Relaxed surfaces of Ra2GeO4 (C2/m)

Miller indices refer to the conventional cell with roughly a = 12.3 Å, b = 6.1 Å, c = 7.5 Å, beta = 115.7°. A slab's termination, or an adsorbate's site, needn't be the most stable one. Unless it was free, the lattice is the bulk crystal's, which may come from another functional.

A (20-1) slab (4 Ge, 16 O and 8 Ra atoms), relaxed in r2SCAN:
28
Lattice="5.9637 0 0 2.9818 7.234 0 0 0 27.2562" pbc="T T F"
Ra 5.964 5.143 8.085
O 2.982 5.612 8.589
O 1.47 3.341 9.304
O 4.494 3.341 9.304
Ra 5.964 0.882 9.568
Ge 2.982 4.19 9.675
O 5.964 6.763 9.993
O 2.982 4.608 11.418
Ge 2.982 0.254 11.589
Ra 5.964 3.809 11.673
O 1.524 1.215 11.856
O 4.44 1.215 11.856
O 5.964 6.253 12.875
Ra 2.982 6.748 13.353
Ra 2.982 2.729 13.903
O 5.964 3.223 14.381
O 1.458 1.027 15.4
O 4.506 1.027 15.4
Ra 5.964 5.667 15.583
Ge 5.964 1.988 15.667
O 2.982 4.868 15.838
O 5.964 2.713 17.263
Ge 2.982 5.287 17.582
Ra 2.982 1.36 17.688
O 4.494 6.135 17.952
O 7.434 6.135 17.952
O 2.982 3.864 18.667
Ra 5.964 4.333 19.171

A (51-1) slab (10 Ge, 40 O and 20 Ra atoms), relaxed in r2SCAN:
70
Lattice="9.8048 0 0 1.7581 11.3693 0 0 0 28.7526" pbc="T T F"
Ra 1.738 6.546 8.341
O 7.464 4.404 8.356
O 0.731 4.057 8.642
Ge 8.98 4.575 9.219
O 3.842 5.576 9.25
O 9.181 6.307 9.57
Ra 6.381 2.574 9.697
Ra 6.404 6.789 9.715
O 3.765 2.708 9.993
O 1.683 8.391 10.356
Ge 3.84 4.396 10.541
O 8.684 3.652 10.742
O 4.639 8.535 10.846
Ra 1.229 2.307 10.93
Ra 5.738 11.078 10.974
O 5.493 4.594 11.199
Ge 3.017 8.956 11.344
O 7.682 9.462 11.264
O 3.006 10.749 11.483
O 2.572 4.708 11.753
Ra 10.207 6.619 11.992
Ra 10.027 10.839 12.088
O 7.336 6.823 12.302
O 6.064 1.18 12.677
Ge 7.527 8.517 12.758
O 3.2 1.467 12.93
O 2.697 8.33 12.999
Ra 7.541 3.967 13.167
Ra 4.759 6.425 13.286
O 9.533 2.159 13.445
O 9.14 8.742 13.487
Ge 4.76 1.755 13.734
O 6.245 9.076 13.847
O 4.959 3.466 14.142
Ra 3.915 10.728 14.308
Ra 2.151 3.748 14.444
O 10.913 11.01 14.611
O 9.626 5.4 14.906
Ge 9.353 1.351 15.019
O 4.58 0.948 15.308
O 6.732 5.734 15.265
Ra 1.307 8.051 15.466
Ra 8.33 10.509 15.586
O 1.109 1.639 15.822
O 3.369 6.146 15.754
Ge 8.344 5.959 15.994
O 8.049 1.927 16.075
O 8.535 7.653 16.451
Ra 5.844 3.637 16.665
Ra 5.664 7.857 16.761
O 3.495 9.768 16.999
O 3.061 3.727 17.269
Ge 3.05 5.52 17.409
O 8.189 5.014 17.489
O 10.378 9.882 17.553
Ra 3.079 0.8 17.822
Ra 10.133 3.398 17.778
O 1.427 5.941 17.906
O 7.187 10.824 18.011
Ge 2.227 10.08 18.212
O 4.383 6.085 18.396
O 0.543 0.399 18.759
Ra 9.468 7.686 19.038
Ra 7.732 0.533 19.056
O 6.691 8.169 19.182
O 2.224 8.9 19.502
Ge 6.892 9.901 19.534
O 5.335 10.419 20.111
Ra 4.328 7.93 20.411
O 8.408 10.072 20.397
